Relaxed structures: I4/mmm Hf3Te2(001) on P63/mmc Nb2AlC(0001)

3 cells of Hf3Te2(001) on 5 of Nb2AlC(0001), with [1-10] along [1-100]; the film is strained by +3.1% and −0.8% in the plane and −0.4% along its normal. The learned potential PET-MAD placed the film on the substrate, for up to three pairs of terminations. DFT then relaxed up to 6 Å on each side of the interface, with the rest of the substrate held and the rest of the film rigid, and the same atoms of each slab alone.

The interface (10 Al, 10 C, 18 Hf, 20 Nb and 12 Te atoms), relaxed in r2SCAN+rVV10:
70
Lattice="0 5.3635 0 -7.7415 -2.6817 0 0 0 43.2" pbc="T T F"
Al -7.737 -0.896 7.158
Al -4.64 -0.896 7.158
Al -6.189 1.786 7.158
Al -3.092 1.786 7.158
Al -1.544 4.467 7.158
Nb -6.194 -1.79 9.374
Nb -4.646 0.892 9.374
Nb -1.549 0.892 9.374
Nb -3.098 3.574 9.374
Nb -0.001 3.574 9.374
C -6.194 0 10.61
C -3.097 0 10.61
C -0.001 0 10.61
C -4.646 2.682 10.61
C -1.549 2.682 10.61
Nb -4.645 -0.894 11.863
Nb -6.193 1.788 11.863
Nb -3.097 1.788 11.863
Nb 0 1.788 11.863
Nb -1.548 4.47 11.863
Al -6.193 -1.788 14.093
Al -4.645 0.894 14.093
Al -1.548 0.894 14.093
Al -3.097 3.576 14.093
Al 0 3.576 14.093
Nb -7.737 -0.892 16.324
Nb -4.648 -0.904 16.34
Nb -6.177 1.798 16.338
Nb -3.087 1.778 16.345
Nb -1.558 4.478 16.337
C -7.735 -2.659 17.55
C -6.185 0.004 17.584
C -3.071 -0.01 17.588
C -4.654 2.672 17.59
C -1.54 2.683 17.584
Nb -7.732 0.93 18.719
Nb -6.214 -1.776 18.848
Nb -4.609 0.851 18.795
Nb -3.106 3.536 18.791
Nb -1.503 0.904 18.854
Te -7.736 -0.43 21.102
Te -2.599 -0.401 21.129
Te -5.13 2.278 21.128
Hf -5.165 -0.388 22.327
Hf -7.737 2.248 22.287
Hf -2.562 2.298 22.329
Hf -7.735 -0.45 24.021
Hf -2.582 -0.38 24.034
Hf -5.145 2.3 24.035
Hf -5.153 -0.404 25.713
Hf -7.734 2.278 25.713
Hf -2.573 2.278 25.713
Te -7.736 -0.406 27.021
Te -2.575 -0.406 27.021
Te -5.155 2.275 27.021
Te -5.153 -0.406 30.113
Te -7.734 2.275 30.113
Te -2.573 2.275 30.113
Hf -7.731 -0.404 31.422
Hf -2.57 -0.404 31.422
Hf -5.151 2.277 31.422
Hf -5.151 -0.407 33.104
Hf -7.732 2.275 33.104
Hf -2.571 2.275 33.104
Hf -7.733 -0.406 34.774
Hf -2.572 -0.406 34.774
Hf -5.152 2.275 34.774
Te -5.152 -0.408 36.088
Te -7.732 2.273 36.088
Te -2.571 2.273 36.088

The strained slab of I4/mmm Hf3Te2(001) alone (18 Hf and 12 Te atoms), relaxed in r2SCAN+rVV10:
30
Lattice="0 5.3635 0 -7.7415 -2.6817 0 0 0 28.8" pbc="T T F"
Te -7.702 -0.444 6.839
Te -2.541 -0.444 6.839
Te -5.121 2.237 6.839
Hf -5.121 -0.445 8.168
Hf -7.702 2.237 8.168
Hf -2.541 2.237 8.168
Hf -7.701 -0.445 9.846
Hf -2.54 -0.445 9.846
Hf -5.121 2.237 9.846
Hf -5.121 -0.444 11.546
Hf -7.702 2.238 11.546
Hf -2.54 2.238 11.546
Te -7.703 -0.446 12.854
Te -2.542 -0.446 12.854
Te -5.123 2.235 12.854
Te -5.121 -0.446 15.946
Te -7.702 2.235 15.946
Te -2.541 2.235 15.946
Hf -7.699 -0.444 17.255
Hf -2.538 -0.444 17.255
Hf -5.118 2.237 17.255
Hf -5.119 -0.447 18.937
Hf -7.7 2.235 18.937
Hf -2.539 2.235 18.937
Hf -7.701 -0.446 20.607
Hf -2.54 -0.446 20.607
Hf -5.12 2.235 20.607
Te -5.12 -0.449 21.921
Te -7.7 2.233 21.921
Te -2.539 2.233 21.921
